Relaxed point defects in TeCa3SeS (P3m1)

Each is one defect in a periodic cell, named by the atoms that it adds and removes. Nearby atoms may have rearranged, and its site needn't be the most stable one. Unless it was free, the lattice is the bulk crystal's, which may come from another functional.

Se in place of one Ca atom (Ca26S9Se10Te9, charge -4), relaxed in r2SCAN+rVV10:
54
Lattice="-12.6525 0 0 -6.3262 -10.9574 0 -6.3262 3.6525 10.3893" pbc="T T T"
Te -6.323 -3.65 0.054
Te -12.652 -7.306 0.181
Ca -14.818 -8.556 1.923
Ca -10.483 -8.555 1.923
Ca -16.86 -4.874 1.888
Ca -8.441 -4.875 1.887
Ca -12.65 -4.806 1.926
Ca -6.324 -1.202 1.888
Ca -18.977 -8.576 2.008
Ca -14.72 -1.195 2.004
Ca -10.581 -1.195 2.005
Se -18.977 -6.054 3.568
Se -14.77 -6.082 3.6
Se -10.53 -6.082 3.601
Se -16.904 -2.456 3.568
Se -12.651 -2.504 3.561
Se -8.397 -2.457 3.569
Se -6.324 1.209 3.601
Se -10.477 1.254 3.566
Se -2.171 1.253 3.566
Ca -21.034 -7.315 5.314
Ca -16.918 -7.313 5.314
Ca -12.65 -7.302 5.274
Ca -18.976 -3.656 5.34
Ca -14.778 -3.602 5.312
Ca -10.523 -3.601 5.311
Ca -16.842 -0.042 5.312
Ca -8.457 -0.042 5.311
Se -12.652 -0.014 6.438
S -14.738 -8.512 6.858
S -10.561 -8.513 6.858
S -16.869 -4.874 6.904
S -12.65 -4.894 6.858
S -8.432 -4.874 6.903
S -6.325 -1.217 6.907
S -18.975 -7.933 6.954
S -15.281 -1.517 6.951
S -10.022 -1.514 6.951
Ca -10.749 1.092 8.15
Ca -12.651 -2.197 8.165
Ca -14.553 1.09 8.152
Ca -14.776 -6.082 8.44
Ca -10.525 -6.083 8.44
Ca -6.323 1.194 8.442
Ca -18.977 -5.952 8.588
Ca -20.962 -2.511 8.584
Ca -16.993 -2.513 8.585
Te -12.65 -7.308 10.369
Te -14.699 -3.652 10.365
Te -10.6 -3.653 10.365
Te -16.836 0.044 10.364
Te -8.465 0.046 10.363
Te -14.788 3.6 10.367
Te -10.513 3.6 10.365

Se in place of one Ca atom (Ca26S9Se10Te9, charge -3, atomic moments summing to 0.7 μB), relaxed in r2SCAN+rVV10:
54
Lattice="-12.6525 0 0 -6.3262 -10.9574 0 -6.3262 3.6525 10.3893" pbc="T T T"
Te -4.244 -7.316 0.003
Te -6.325 -3.653 0.046
Te -12.652 -7.339 0.129
Ca -14.811 -8.55 1.941
Ca -10.49 -8.547 1.935
Ca -16.848 -4.86 1.903
Ca -8.451 -4.86 1.905
Ca -12.649 -4.829 1.884
Ca -6.324 -1.2 1.888
Ca -18.977 -8.575 2.025
Ca -14.721 -1.184 1.982
Ca -10.577 -1.185 1.983
Se -12.649 -2.52 3.491
Se -14.758 -6.056 3.606
Se -10.54 -6.057 3.606
Se -18.975 -6.045 3.577
Se -16.891 -2.434 3.572
Se -8.407 -2.435 3.574
Se -6.324 1.233 3.588
Se -14.819 1.255 3.596
Se -10.486 1.252 3.602
Ca -21.055 -7.295 5.295
Ca -16.894 -7.292 5.296
Ca -12.649 -7.275 5.282
Ca -18.973 -3.631 5.323
Ca -14.726 -3.539 5.311
Ca -10.571 -3.541 5.31
Ca -16.892 0.007 5.283
Ca -8.411 0.003 5.286
Se -12.684 -0.45 6.418
S -14.745 -8.501 6.862
S -10.553 -8.5 6.86
S -18.973 -8.119 6.922
S -16.864 -4.851 6.89
S -12.649 -4.871 6.882
S -8.433 -4.851 6.888
S -15.27 -1.381 6.95
S -6.326 -1.212 6.901
S -10.045 -1.378 6.952
Ca -14.563 1.086 8.184
Ca -10.74 1.085 8.184
Ca -14.78 -6.088 8.442
Ca -10.517 -6.087 8.441
Ca -12.643 -2.374 8.393
Ca -6.322 1.207 8.448
Ca -18.975 -6.011 8.521
Ca -20.971 -2.487 8.564
Ca -16.985 -2.489 8.57
Te -12.648 -7.288 10.365
Te -14.728 -3.66 10.388
Te -16.825 0.05 10.355
Te -8.473 0.053 10.353
Te -14.775 3.601 10.356
Te -10.525 3.602 10.355

Te in place of one Ca atom (Ca26S9Se9Te10, charge -2), relaxed in r2SCAN+rVV10:
54
Lattice="-12.6525 0 0 -6.3262 -10.9574 0 -6.3262 3.6525 10.3893" pbc="T T T"
Te -16.847 -7.327 0.034
Te -12.643 -7.338 0.048
Te -6.332 -3.67 0.041
Te -8.49 -7.348 0.068
Ca -12.651 -4.89 1.85
Ca -14.782 -8.534 1.941
Ca -16.849 -4.848 1.926
Ca -8.462 -4.842 1.938
Ca -6.329 -1.219 1.892
Ca -18.976 -8.582 2.039
Ca -10.529 -8.546 1.97
Ca -14.735 -1.185 1.958
Ca -10.579 -1.186 1.957
Se -12.666 -2.578 3.375
Se -12.643 -9.701 3.563
Se -18.98 -6.052 3.586
Se -14.758 -6.061 3.608
Se -10.551 -6.048 3.62
Se -16.885 -2.421 3.583
Se -8.427 -2.413 3.581
Se -14.81 1.247 3.604
Se -10.48 1.255 3.59
Ca -8.355 0.09 5.206
Ca -4.258 0.057 5.238
Ca -21.067 -7.298 5.294
Ca -16.897 -7.302 5.293
Ca -12.651 -7.257 5.296
Ca -18.983 -3.623 5.3
Ca -14.694 -3.551 5.289
Ca -10.635 -3.51 5.313
Te -12.557 -0.816 6.383
S -14.744 -8.484 6.862
S -10.555 -8.493 6.869
S -18.984 -8.228 6.925
S -12.665 -4.899 6.92
S -16.855 -4.83 6.873
S -8.456 -4.823 6.875
S -15.167 -1.231 6.883
S -10.023 -1.186 6.866
S -6.312 -1.201 6.874
Ca -14.639 1.181 8.316
Ca -10.659 1.177 8.32
Ca -14.795 -6.106 8.443
Ca -10.52 -6.095 8.441
Ca -6.327 1.219 8.449
Ca -18.981 -6.033 8.471
Ca -16.941 -2.457 8.508
Ca -8.346 -2.464 8.525
Ca -12.71 -2.59 8.676
Te -16.834 0.037 10.345
Te -8.469 0.039 10.349
Te -12.656 -7.277 10.367
Te -14.766 3.624 10.369
Te -10.545 3.624 10.371

Te in place of one Ca atom (Ca26S9Se9Te10, charge -4), relaxed in r2SCAN+rVV10:
54
Lattice="-12.6525 0 0 -6.3262 -10.9574 0 -6.3262 3.6525 10.3893" pbc="T T T"
Te -16.869 -7.326 0.06
Te -14.75 -3.65 0.123
Te -6.332 -3.649 0.115
Te -12.626 0.012 0.062
Te -8.458 0.009 0.06
Te -4.216 -0.018 0.128
Ca -10.544 -8.578 1.908
Ca -12.703 -4.85 1.924
Ca -8.377 -4.848 1.922
Ca -18.988 -8.517 1.99
Ca -14.754 -8.518 1.99
Ca -16.871 -4.844 1.952
Ca -14.767 -1.224 1.967
Ca -10.545 -1.24 1.991
Ca -6.318 -1.227 1.967
Se -10.539 -6.092 3.433
Se -18.955 -6.089 3.646
Se -14.784 -6.089 3.644
Se -12.66 -2.433 3.647
Se -8.427 -2.432 3.647
Se -14.754 1.205 3.643
Se -10.546 1.206 3.569
Se -6.334 1.205 3.642
Se -16.868 -2.436 3.712
Ca -12.503 -7.218 5.201
Ca -8.579 -7.22 5.203
Ca -10.543 -3.825 5.199
Ca -19.004 -3.675 5.361
Ca -14.731 -3.675 5.362
Ca -16.869 0.037 5.356
Ca -16.868 -7.511 5.566
Ca -12.491 0.092 5.567
Ca -8.596 0.092 5.564
S -19.491 -8.243 6.766
S -14.242 -8.239 6.766
S -10.545 -1.811 6.762
S -10.541 -8.519 6.904
S -16.867 -4.873 6.936
S -12.651 -4.875 6.908
S -8.432 -4.874 6.906
S -18.974 -1.222 6.932
S -14.764 -1.222 6.931
Te -10.539 1.212 7.619
Ca -18.954 -6.206 8.474
Ca -14.78 -6.204 8.474
Ca -10.541 -6.085 8.453
Ca -16.867 -2.444 8.491
Ca -12.572 -2.366 8.472
Ca -8.515 -2.362 8.471
Ca -14.678 1.249 8.473
Ca -6.41 1.249 8.473
Te -19.003 -3.671 10.378
Te -14.738 -3.671 10.381
Te -16.867 0.01 10.387

Ca in place of one S atom (Ca28S8Se9Te9, charge +2), loosely relaxed in r2SCAN+rVV10:
54
Lattice="-12.6525 0 0 -6.3262 -10.9574 0 -6.3262 3.6525 10.3893" pbc="T T T"
Te -12.653 -7.163 0.143
Te -14.646 -3.719 0.145
Te -10.661 -3.72 0.144
Ca -18.979 -8.523 1.912
Ca -14.796 -8.514 1.924
Ca -10.51 -8.514 1.924
Ca -16.887 -4.902 1.925
Ca -8.42 -4.901 1.924
Ca -14.741 -1.191 1.924
Ca -10.565 -1.191 1.923
Ca -6.326 -1.214 1.923
Ca -12.652 -4.867 2.154
Se -16.877 -2.435 3.532
Se -8.43 -2.434 3.531
Se -6.327 1.214 3.533
Se -18.98 -6.094 3.604
Se -14.805 -6.114 3.648
Se -10.5 -6.114 3.649
Se -12.653 -2.382 3.649
Se -14.758 1.221 3.604
Se -10.548 1.22 3.603
Ca -18.98 -3.619 5.229
Ca -16.901 -0.017 5.227
Ca -8.406 -0.017 5.227
Ca -21.087 -7.304 5.294
Ca -16.873 -7.304 5.293
Ca -12.654 -7.327 5.271
Ca -14.784 -3.643 5.271
Ca -10.523 -3.643 5.271
Ca -12.654 0 5.294
S -12.653 -4.871 6.819
S -14.806 -1.251 6.848
S -10.5 -1.251 6.848
S -16.87 -4.815 6.852
S -8.437 -4.815 6.851
S -6.327 -1.22 6.878
S -8.382 2.407 6.852
S -4.271 2.409 6.851
Ca -14.718 -6.068 8.388
Ca -10.589 -6.069 8.389
Ca -12.652 -2.49 8.388
Ca -16.867 -2.435 8.449
Ca -8.439 -2.436 8.45
Ca -18.98 -5.514 8.483
Ca -15.25 0.928 8.476
Ca -10.058 0.928 8.477
Ca -6.326 1.217 8.453
Ca -12.653 2.442 8.491
Te -21.081 -7.309 10.241
Te -16.879 -7.31 10.239
Te -12.652 0.016 10.229
Te -12.654 -7.298 10.361
Te -14.754 -3.654 10.356
Te -10.552 -3.655 10.357

Ca in place of one S atom (Ca28S8Se9Te9, charge +4), loosely relaxed in r2SCAN+rVV10:
54
Lattice="-12.6525 0 0 -6.3262 -10.9574 0 -6.3262 3.6525 10.3893" pbc="T T T"
Te -12.652 -7.139 0.165
Te -14.626 -3.735 0.167
Te -10.675 -3.733 0.162
Ca -18.981 -8.522 1.913
Ca -14.792 -8.514 1.92
Ca -10.512 -8.511 1.924
Ca -16.886 -4.902 1.924
Ca -8.424 -4.9 1.923
Ca -14.741 -1.189 1.926
Ca -10.563 -1.193 1.921
Ca -6.328 -1.218 1.967
Ca -12.647 -4.866 2.121
Se -16.872 -2.437 3.533
Se -8.435 -2.437 3.531
Se -6.327 1.219 3.53
Se -14.754 -6.079 3.592
Se -10.549 -6.081 3.595
Se -12.653 -2.443 3.596
Se -18.982 -6.133 3.674
Se -14.723 1.243 3.677
Se -10.583 1.24 3.67
Ca -16.697 -7.206 5.18
Ca -8.612 -7.204 5.184
Ca -18.982 -3.612 5.233
Ca -12.653 -0.2 5.184
Ca -16.908 -0.021 5.235
Ca -8.4 -0.022 5.231
Ca -12.652 -7.332 5.268
Ca -14.784 -3.64 5.273
Ca -10.521 -3.642 5.271
S -12.654 -4.876 6.801
S -8.42 -4.871 6.849
S -14.765 -8.538 6.852
S -10.544 -8.537 6.853
S -16.889 -4.874 6.851
S -14.772 -1.21 6.851
S -10.535 -1.21 6.85
S -6.329 -1.222 6.897
Ca -14.699 -6.054 8.396
Ca -10.61 -6.054 8.395
Ca -12.654 -2.518 8.39
Ca -18.984 -5.435 8.54
Ca -16.864 -2.438 8.455
Ca -8.441 -2.444 8.455
Ca -15.312 0.895 8.536
Ca -10 0.895 8.535
Ca -6.322 1.218 8.457
Ca -12.648 2.453 8.597
Te -21.058 -7.322 10.188
Te -16.898 -7.318 10.202
Te -12.655 0.037 10.177
Te -12.652 -7.305 10.37
Te -14.757 -3.651 10.365
Te -10.549 -3.654 10.366

Ca in place of one S atom (Ca28S8Se9Te9, charge +3, atomic moments summing to 0.2 μB), loosely relaxed in r2SCAN+rVV10:
54
Lattice="-12.6525 0 0 -6.3262 -10.9574 0 -6.3262 3.6525 10.3893" pbc="T T T"
Te -12.653 -7.15 0.151
Te -14.636 -3.727 0.152
Te -10.671 -3.727 0.152
Ca -18.979 -8.522 1.906
Ca -14.794 -8.512 1.921
Ca -10.513 -8.512 1.921
Ca -16.883 -4.9 1.924
Ca -8.423 -4.9 1.923
Ca -14.741 -1.194 1.922
Ca -10.566 -1.193 1.922
Ca -6.327 -1.216 1.95
Ca -12.654 -4.866 2.143
Se -16.874 -2.435 3.532
Se -8.433 -2.435 3.531
Se -6.327 1.217 3.53
Se -18.979 -6.11 3.629
Se -14.789 -6.104 3.627
Se -10.518 -6.104 3.626
Se -12.653 -2.4 3.628
Se -14.744 1.229 3.628
Se -10.562 1.229 3.628
Ca -16.8 -7.263 5.248
Ca -8.507 -7.262 5.247
Ca -18.98 -3.615 5.228
Ca -12.653 -0.08 5.248
Ca -16.905 -0.019 5.227
Ca -8.402 -0.02 5.227
Ca -12.653 -7.33 5.268
Ca -14.783 -3.643 5.268
Ca -10.524 -3.643 5.267
S -12.653 -4.874 6.812
S -16.876 -4.839 6.849
S -8.43 -4.839 6.85
S -14.79 -1.233 6.846
S -10.516 -1.233 6.846
S -14.733 -8.545 6.85
S -10.573 -8.545 6.851
S -6.327 -1.221 6.882
Ca -14.708 -6.062 8.391
Ca -10.598 -6.061 8.392
Ca -12.653 -2.504 8.388
Ca -18.979 -5.479 8.503
Ca -16.868 -2.436 8.451
Ca -8.438 -2.435 8.452
Ca -15.277 0.91 8.5
Ca -10.029 0.911 8.5
Ca -6.327 1.214 8.455
Ca -12.654 2.445 8.592
Te -21.077 -7.311 10.223
Te -16.882 -7.311 10.221
Te -12.653 0.017 10.209
Te -12.653 -7.302 10.363
Te -14.757 -3.651 10.358
Te -10.549 -3.651 10.358

Ca in place of one S atom (Ca28S8Se9Te9, charge +1, atomic moments summing to 0.3 μB), relaxed in r2SCAN+rVV10:
54
Lattice="-12.6525 0 0 -6.3262 -10.9574 0 -6.3262 3.6525 10.3893" pbc="T T T"
Te -12.653 -7.171 0.14
Te -14.646 -3.716 0.133
Te -10.66 -3.717 0.132
Ca -18.979 -8.522 1.926
Ca -14.797 -8.518 1.923
Ca -10.509 -8.518 1.922
Ca -16.888 -4.891 1.914
Ca -8.418 -4.891 1.913
Ca -14.744 -1.186 1.918
Ca -10.563 -1.186 1.918
Ca -6.327 -1.214 1.9
Ca -12.653 -4.871 2.124
Se -16.88 -2.429 3.528
Se -8.427 -2.429 3.529
Se -6.327 1.207 3.538
Se -18.98 -6.074 3.589
Se -14.801 -6.116 3.641
Se -10.505 -6.116 3.64
Se -12.653 -2.39 3.632
Se -14.754 1.223 3.617
Se -10.554 1.223 3.618
Ca -18.979 -3.616 5.234
Ca -16.897 -0.022 5.234
Ca -8.41 -0.021 5.235
Ca -21.052 -7.276 5.331
Ca -16.908 -7.275 5.334
Ca -12.653 -7.33 5.277
Ca -14.782 -3.648 5.263
Ca -10.526 -3.647 5.263
Ca -12.655 -0.02 5.368
S -12.653 -4.872 6.829
S -14.847 -1.308 6.844
S -10.46 -1.303 6.845
S -16.846 -4.765 6.85
S -8.461 -4.768 6.851
S -6.328 -1.217 6.88
S -8.39 2.4 6.864
S -4.262 2.401 6.864
Ca -14.734 -6.068 8.388
Ca -10.573 -6.068 8.389
Ca -18.978 -5.525 8.431
Ca -12.653 -2.456 8.384
Ca -12.655 2.46 8.44
Ca -16.876 -2.435 8.463
Ca -8.431 -2.435 8.464
Ca -15.194 0.891 8.453
Ca -10.11 0.896 8.457
Ca -6.326 1.212 8.459
Te -21.08 -7.314 10.244
Te -16.879 -7.315 10.243
Te -12.652 0.02 10.259
Te -12.653 -7.289 10.357
Te -14.748 -3.656 10.36
Te -10.558 -3.656 10.361

Ca in place of one Se atom (Ca28S9Se8Te9, charge +2), loosely relaxed in r2SCAN+rVV10:
54
Lattice="-12.6525 0 0 -6.3262 -10.9574 0 -6.3262 3.6525 10.3893" pbc="T T T"
Te -14.762 -3.652 0.049
Te -6.321 -3.651 0.047
Te -4.217 -0.004 0.044
Te -16.869 -7.363 0.213
Te -12.61 0.024 0.205
Te -8.478 0.023 0.202
Ca -10.544 -8.527 1.946
Ca -14.275 -8.237 1.876
Ca -6.814 -8.236 1.874
Ca -8.427 -4.867 1.95
Ca -10.544 -1.789 1.869
Ca -12.658 -4.867 1.951
Ca -16.87 -4.826 2.016
Ca -14.798 -1.235 2.016
Ca -6.29 -1.235 2.014
Ca -16.87 -9.744 2.177
Se -10.543 -6.086 3.621
Se -18.999 -6.075 3.665
Se -14.74 -6.075 3.665
Se -12.65 -2.459 3.662
Se -8.438 -2.459 3.661
Se -16.87 -2.435 3.708
Se -14.786 1.231 3.661
Se -6.302 1.23 3.661
Ca -16.87 -7.326 5.341
Ca -19.002 -3.663 5.349
Ca -14.736 -3.664 5.349
Ca -12.628 0.014 5.337
Ca -8.457 0.012 5.339
Ca -21.109 -7.295 5.372
Ca -12.631 -7.295 5.37
Ca -10.545 -3.677 5.37
Ca -16.87 0.027 5.351
S -16.869 -4.937 6.864
S -14.705 -1.184 6.86
S -10.543 -1.222 6.926
S -6.381 -1.184 6.862
S -12.656 2.435 6.927
S -8.43 2.435 6.927
S -23.196 -8.506 6.969
S -21.104 -4.877 6.968
S -12.635 -4.878 6.969
Ca -16.869 -2.438 8.216
Ca -18.972 -6.116 8.486
Ca -14.767 -6.115 8.485
Ca -10.544 -6.093 8.498
Ca -12.63 -2.416 8.481
Ca -8.456 -2.418 8.484
Ca -14.734 1.22 8.483
Ca -10.542 1.217 8.5
Ca -6.35 1.22 8.485
Te -18.846 -3.575 10.244
Te -14.894 -3.573 10.242
Te -16.868 -0.163 10.245

Ca in place of one Se atom (Ca28S9Se8Te9, charge +4), loosely relaxed in r2SCAN+rVV10:
54
Lattice="-12.6525 0 0 -6.3262 -10.9574 0 -6.3262 3.6525 10.3893" pbc="T T T"
Te -14.757 -3.658 0.06
Te -6.325 -3.655 0.058
Te -4.218 0.006 0.054
Te -16.868 -7.356 0.238
Te -12.608 0.023 0.23
Te -8.471 0.019 0.219
Ca -14.218 -8.205 1.826
Ca -6.863 -8.207 1.832
Ca -10.544 -1.857 1.825
Ca -16.86 -9.754 1.912
Ca -10.541 -8.528 1.959
Ca -12.66 -4.869 1.964
Ca -8.425 -4.867 1.963
Ca -16.869 -4.803 2.029
Ca -14.815 -1.245 2.025
Ca -6.269 -1.247 2.025
Se -10.543 -6.086 3.626
Se -18.96 -6.131 3.676
Se -14.779 -6.135 3.674
Se -16.868 -2.432 3.736
Se -12.619 -2.395 3.674
Se -8.468 -2.392 3.672
Se -14.716 1.225 3.673
Se -6.373 1.225 3.67
Ca -21.108 -7.294 5.381
Ca -12.631 -7.294 5.38
Ca -19.01 -3.669 5.354
Ca -14.728 -3.672 5.353
Ca -10.544 -3.677 5.383
Ca -16.87 0.038 5.357
Ca -16.87 -7.151 5.481
Ca -12.786 -0.075 5.482
Ca -8.3 -0.075 5.482
S -16.867 -4.885 6.913
S -14.748 -1.215 6.913
S -10.541 -1.178 6.889
S -6.338 -1.213 6.914
S -12.619 2.414 6.889
S -8.464 2.415 6.889
S -21.098 -4.876 6.977
S -12.642 -4.877 6.978
S -16.87 2.444 6.979
Ca -16.867 -2.44 8.236
Ca -10.544 -6.089 8.448
Ca -18.969 -6.105 8.5
Ca -14.767 -6.106 8.502
Ca -12.639 -2.421 8.497
Ca -8.445 -2.422 8.499
Ca -14.743 1.211 8.499
Ca -10.541 1.217 8.526
Ca -6.342 1.214 8.503
Te -18.821 -3.562 10.233
Te -14.915 -3.559 10.235
Te -16.868 -0.191 10.237

Ca in place of one Se atom (Ca28S9Se8Te9, charge +3, atomic moments summing to 0.2 μB), loosely relaxed in r2SCAN+rVV10:
54
Lattice="-12.6525 0 0 -6.3262 -10.9574 0 -6.3262 3.6525 10.3893" pbc="T T T"
Te -4.216 0.001 0.046
Te -14.758 -3.654 0.052
Te -6.325 -3.653 0.052
Te -16.868 -7.354 0.224
Te -12.615 0.02 0.213
Te -8.47 0.017 0.211
Ca -10.543 -8.525 1.945
Ca -14.246 -8.218 1.856
Ca -6.839 -8.219 1.857
Ca -10.543 -1.826 1.851
Ca -16.867 -9.752 1.995
Ca -12.658 -4.867 1.952
Ca -8.428 -4.867 1.951
Ca -16.87 -4.811 2.02
Ca -14.809 -1.242 2.017
Ca -6.277 -1.242 2.018
Se -10.544 -6.086 3.619
Se -18.985 -6.097 3.668
Se -14.755 -6.097 3.667
Se -16.869 -2.434 3.722
Se -12.637 -2.432 3.664
Se -8.45 -2.431 3.664
Se -14.758 1.23 3.662
Se -6.33 1.23 3.662
Ca -21.111 -7.294 5.375
Ca -16.871 -7.261 5.391
Ca -12.63 -7.293 5.374
Ca -19.008 -3.667 5.35
Ca -14.731 -3.668 5.351
Ca -10.545 -3.678 5.374
Ca -16.871 0.034 5.353
Ca -12.689 -0.019 5.389
Ca -8.397 -0.021 5.392
S -16.871 -4.923 6.877
S -14.717 -1.192 6.874
S -10.543 -1.203 6.91
S -6.37 -1.193 6.876
S -12.642 2.427 6.911
S -8.445 2.427 6.911
S -21.103 -4.877 6.972
S -12.637 -4.877 6.973
S -16.87 2.449 6.975
Ca -16.868 -2.44 8.217
Ca -18.969 -6.11 8.488
Ca -14.772 -6.109 8.487
Ca -10.544 -6.091 8.471
Ca -12.637 -2.415 8.484
Ca -8.45 -2.417 8.486
Ca -14.737 1.213 8.486
Ca -10.543 1.216 8.516
Ca -6.348 1.213 8.488
Te -18.838 -3.569 10.236
Te -14.9 -3.569 10.236
Te -16.869 -0.175 10.236

Ca in place of one Te atom (Ca28S9Se9Te8, charge +2), loosely relaxed in r2SCAN+rVV10:
54
Lattice="-12.6525 0 0 -6.3262 -10.9574 0 -6.3262 3.6525 10.3893" pbc="T T T"
Te -16.95 -7.482 0.019
Te -8.328 -7.526 0.03
Te -12.654 -7.338 0.013
Te -14.747 -3.652 0.01
Te -10.565 -3.657 0.014
Te -6.334 -3.698 0.003
Ca -16.855 -4.864 1.919
Ca -12.659 -4.909 1.94
Ca -8.45 -4.882 1.917
Ca -6.342 -1.222 1.888
Ca -14.747 -8.558 1.954
Ca -10.566 -8.564 1.954
Ca -14.762 -1.272 1.988
Ca -10.531 -1.318 2.033
Ca -18.998 -8.271 2.381
Se -14.782 -6.111 3.621
Se -10.53 -6.11 3.625
Se -12.661 -2.472 3.64
Se -16.868 -2.424 3.586
Se -8.425 -2.44 3.601
Se -14.756 1.189 3.635
Se -10.568 1.184 3.615
Se -6.335 1.174 3.611
Se -18.975 -5.926 3.714
Ca -12.66 -7.351 5.286
Ca -21.076 -7.325 5.305
Ca -16.879 -7.322 5.315
Ca -14.779 -3.654 5.287
Ca -10.535 -3.644 5.28
Ca -18.958 -3.53 5.32
Ca -16.876 -0.028 5.313
Ca -12.66 -0.041 5.348
Ca -8.435 -0.029 5.315
S -8.337 -4.809 6.824
S -18.985 -8.533 6.888
S -16.936 -4.832 6.854
S -14.771 -1.269 6.908
S -10.542 -1.265 6.903
S -6.322 -1.189 6.935
S -8.451 2.4 6.868
S -4.208 2.408 6.865
S -12.651 -4.963 6.98
Ca -10.276 -6.067 8.106
Ca -15.004 -6.109 8.2
Ca -6.33 1.203 8.447
Ca -18.986 -6.112 8.477
Ca -16.863 -2.45 8.501
Ca -12.657 -2.455 8.451
Ca -8.43 -2.434 8.489
Ca -14.763 1.173 8.46
Ca -10.555 1.174 8.462
Ca -12.518 -6.353 10.271
Te -14.913 3.636 10.363
Te -10.479 3.625 10.376

Ca in place of one Te atom (Ca28S9Se9Te8, charge +4), relaxed in r2SCAN+rVV10:
54
Lattice="-12.6525 0 0 -6.3262 -10.9574 0 -6.3262 3.6525 10.3893" pbc="T T T"
Te -8.368 -7.485 0.008
Te -4.34 -7.442 0.005
Te -6.364 -3.678 0.001
Te -10.637 -3.577 -0.001
Ca -17.81 -10.233 0.611
Ca -14.709 -8.496 1.949
Ca -10.604 -8.544 1.933
Ca -12.696 -4.92 1.932
Ca -8.455 -4.891 1.911
Ca -16.875 -4.83 1.929
Ca -6.313 -1.242 1.926
Ca -14.92 -1.303 2.062
Ca -6.549 -8.102 2.306
Ca -10.31 -1.633 2.263
Se -10.721 1.115 3.342
Se -14.821 -6.112 3.605
Se -10.545 -6.094 3.614
Se -16.902 -2.448 3.648
Se -12.687 -2.44 3.58
Se -14.779 1.192 3.592
Se -6.375 1.172 3.605
Se -18.977 -5.895 3.749
Se -8.287 -2.528 3.736
Ca -21.101 -7.307 5.319
Ca -16.895 -7.296 5.322
Ca -12.693 -7.333 5.254
Ca -14.787 -3.673 5.301
Ca -10.555 -3.662 5.308
Ca -16.899 -0.013 5.305
Ca -12.706 -0.036 5.324
Ca -8.438 -0.033 5.32
Ca -18.896 -3.595 5.419
S -19.002 -8.532 6.864
S -10.606 -8.51 6.917
S -16.879 -4.88 6.905
S -12.675 -4.938 6.92
S -8.347 -4.816 6.851
S -14.801 -1.25 6.885
S -10.56 -1.24 6.862
S -6.332 -1.222 6.909
S -8.455 2.414 6.878
Ca -10.36 -5.979 8.032
Ca -14.905 -6.089 8.307
Ca -6.373 1.084 8.319
Ca -12.7 -2.429 8.423
Ca -14.777 1.159 8.422
Ca -18.973 -6.12 8.469
Ca -16.863 -2.457 8.498
Ca -8.446 -2.411 8.474
Ca -10.587 1.186 8.451
Te -19.01 -3.679 10.369
Te -8.413 0.077 10.388
Te -14.987 3.609 10.382
Te -10.487 3.626 10.386

Ca in place of one Te atom (Ca28S9Se9Te8, charge +3, atomic moments summing to 0.2 μB), relaxed in r2SCAN+rVV10:
54
Lattice="-12.6525 0 0 -6.3262 -10.9574 0 -6.3262 3.6525 10.3893" pbc="T T T"
Te -16.921 -7.485 0.024
Te -8.372 -7.504 0.027
Te -12.652 -7.34 0.022
Te -6.329 -3.707 0.028
Te -14.733 -3.644 0.019
Te -10.571 -3.647 0.021
Te -8.529 -0.029 -0.001
Te -4.151 -0.033 0.004
Ca -16.844 -4.868 1.934
Ca -8.461 -4.876 1.935
Ca -6.333 -1.232 1.911
Ca -14.728 -8.561 1.98
Ca -10.579 -8.563 1.98
Ca -12.654 -4.918 1.958
Ca -14.743 -1.261 1.979
Ca -10.562 -1.271 1.989
Ca -18.978 -8.331 2.354
Se -16.851 -2.416 3.576
Se -8.454 -2.421 3.58
Se -14.745 1.176 3.627
Se -10.561 1.174 3.626
Se -6.329 1.166 3.639
Se -14.769 -6.11 3.66
Se -10.538 -6.111 3.662
Se -18.976 -5.963 3.682
Se -12.655 -2.477 3.652
Ca -12.655 -7.373 5.32
Ca -21.057 -7.342 5.288
Ca -16.896 -7.34 5.294
Ca -14.817 -3.635 5.275
Ca -10.493 -3.634 5.276
Ca -6.322 -3.528 5.262
Ca -16.864 -0.03 5.321
Ca -8.441 -0.03 5.323
Ca -12.654 -0.048 5.359
S -16.994 -4.801 6.803
S -8.301 -4.795 6.796
S -14.764 -1.284 6.917
S -10.542 -1.283 6.916
S -6.323 -1.206 6.915
S -16.861 2.402 6.914
S -12.655 2.422 6.897
S -8.444 2.401 6.917
S -12.65 -5.12 7.2
Ca -22.762 -6.105 8.131
Ca -15.192 -6.114 8.159
Ca -6.325 1.127 8.435
Ca -18.98 -6.105 8.476
Ca -16.89 -2.436 8.488
Ca -12.653 -2.417 8.465
Ca -8.408 -2.431 8.485
Ca -14.747 1.159 8.477
Ca -10.561 1.159 8.477
Ca -12.626 -6 9.876
